Relaxed structures from a DFT study of these cases:
- the reaction Hf(NMe2)4 → Hf(NMe2)3* + NMe2* (Hf(NMe2)4 = tetrakis(dimethylamido)hafnium) on hydroxylated monoclinic ZrO2(-111), with 4.5 bridging OH per nm²
- the reaction O-H* + Hf(NMe2)4 → O-Hf(NMe2)3* + HNMe2 (Hf(NMe2)4 = tetrakis(dimethylamido)hafnium) on hydroxylated monoclinic ZrO2(-111), with 4.5 bridging OH per nm²
- tetrakis(dimethylamido)hafnium adsorbed on hydroxylated monoclinic ZrO2(-111), with 4.5 bridging OH per nm²

They can include metastable forms and reference structures, such as a clean host or a free molecule. Learned potentials proposed many of the starting structures, and made any amorphous part.

A slab (C8H36HfN4O78Zr36), relaxed in r2SCAN+rVV10 with the first 45 atoms held:
163
Lattice="11.9703 0 0 -4.9808 11.1149 0 0 0 32.5" pbc="T T F"
H 0.136 2.003 6.001
H 6.455 5.707 6.001
H 0.808 9.414 6
H 7.439 2.71 6.131
H 1.79 6.416 6.131
H -3.862 10.115 6.135
O -0.314 2.757 6.399
O 6.005 6.461 6.4
O 0.357 10.167 6.4
O 7.946 3.331 6.665
O 2.297 7.037 6.664
O -3.355 10.739 6.665
O 10.665 0.424 7.316
O 5.014 4.129 7.315
O -0.636 7.834 7.316
O 4.15 0.677 7.63
O 8.146 0.699 7.563
Zr 9.684 2.355 7.648
O -1.501 4.382 7.631
O 2.496 4.404 7.561
Zr 4.033 6.059 7.648
O -3.154 8.109 7.562
O 4.819 8.087 7.63
Zr -1.617 9.764 7.648
Zr 3.741 2.632 8.046
Zr -1.91 6.337 8.046
Zr 4.411 10.042 8.046
Zr 6.226 0.108 8.101
Zr 0.575 3.813 8.1
Zr 6.894 7.518 8.101
O 1.75 2.014 8.175
O 8.07 5.719 8.178
O 2.42 9.424 8.178
Zr 0.501 0.4 8.405
Zr 6.821 4.106 8.405
Zr 1.17 7.811 8.405
O 5.89 2.14 8.743
O 0.24 5.845 8.743
O 6.559 9.55 8.743
O -0.659 2.231 9.026
O 5.661 5.936 9.027
O 0.01 9.641 9.027
O 8.57 3.07 9.241
O 2.919 6.775 9.241
O -2.731 10.48 9.24
O 3.796 3.019 9.999
O -1.854 6.708 9.983
O 4.455 10.401 9.988
O 6.683 0.186 10.338
O 1.043 3.894 10.319
O 7.341 7.601 10.308
O 0.247 0.319 10.543
O 6.562 4.024 10.545
O 0.92 7.718 10.543
Zr -0.077 5.725 10.841
Zr 6.227 9.438 10.837
Zr 5.533 2.054 10.896
O 4.246 0.464 11.031
O -1.401 4.176 11.029
O 4.915 7.871 11.084
Zr -0.275 2.344 11.157
Zr 8.619 3.556 11.247
Zr 6.048 6.04 11.173
Zr 0.392 9.739 11.154
Zr 2.967 7.231 11.283
Zr -2.681 10.962 11.251
O 9.732 1.728 11.392
O 4.094 5.438 11.426
O -1.565 9.139 11.383
Zr 8.42 0.165 11.582
Zr 2.817 3.852 11.624
Zr -2.873 7.573 11.566
O 1.795 1.881 11.895
O 8.108 5.584 11.864
O 2.455 9.238 11.92
O 7.306 2.012 12.12
O 1.644 5.683 12.123
O -4.01 9.394 12.094
O -1.078 6.651 12.421
O 5.223 10.331 12.417
O 4.559 2.92 12.495
O -0.236 2.786 13.17
O 6.084 6.448 13.216
O 0.43 10.173 13.178
O 8.959 3.667 13.389
O -2.336 11.013 13.368
O 3.274 7.284 13.545
O 8.059 0.044 13.666
O -3.208 7.451 13.665
O 2.519 3.793 13.76
Zr 1.493 1.761 14.002
Zr 7.833 5.47 14.01
Zr 2.161 9.181 14.041
O 0.275 0.175 14.306
Zr 7.74 2.074 14.311
Zr -3.509 9.484 14.314
Zr 5.264 10.696 14.345
O 6.574 3.872 14.394
Zr 2.045 5.719 14.395
Zr -1.088 6.945 14.367
Zr 4.587 3.27 14.6
O 0.063 5.14 14.649
O 0.953 7.551 14.579
O 5.798 1.452 14.727
O 9.823 1.509 14.732
Zr -0.687 10.959 14.738
Zr -1.376 3.541 14.76
Zr 5.067 7.367 14.817
O -1.469 8.909 14.803
O 6.514 8.915 14.803
O 3.289 1.698 15.002
O 3.993 9.199 15.017
O -2.368 5.489 15.148
O 4.153 5.37 15.223
O 0.4 2.627 15.738
O 6.789 6.302 15.723
O 1.012 10.039 15.763
O 8.756 3.126 16.022
O -2.656 10.525 16.033
H 0.941 3.328 16.128
H 0.74 9.268 16.274
H 1.841 0.153 16.412
H 8.381 3.921 16.416
H 7.327 6.767 16.368
O 2.079 5.33 16.504
H 2.344 7.742 16.844
N 4.593 3.179 17.003
H 1.26 5.38 17.004
H 6.688 2.813 17.055
N 4.443 7.477 17.089
H 3.23 9.227 17.206
H 3.416 1.444 17.347
H 5.69 1.398 17.336
H 2.494 2.944 17.372
C 3.176 8.156 17.418
H 5.571 9.245 17.416
C 5.77 2.476 17.526
H 7.161 4.713 17.492
Hf 4.108 5.302 17.52
C 3.451 2.497 17.645
H 6.441 7.74 17.781
C 5.469 8.227 17.821
C 7.096 5.102 18.504
H 2.946 8.032 18.485
H 5.868 2.626 18.609
H 7.742 6 18.55
H 1.243 6.555 18.553
H 3.542 2.52 18.736
N 5.727 5.415 18.839
H 5.202 8.322 18.879
H 0.714 4.959 19.15
H 7.543 4.365 19.188
N 2.822 5.28 19.159
C 1.463 5.764 19.273
C 5.718 6.021 20.158
H 6.432 6.857 20.215
H 4.092 4.014 20.273
C 3.09 4.439 20.316
H 1.281 6.196 20.268
H 2.37 3.607 20.379
H 4.73 6.405 20.408
H 6.017 5.303 20.938
H 3.003 5.005 21.255
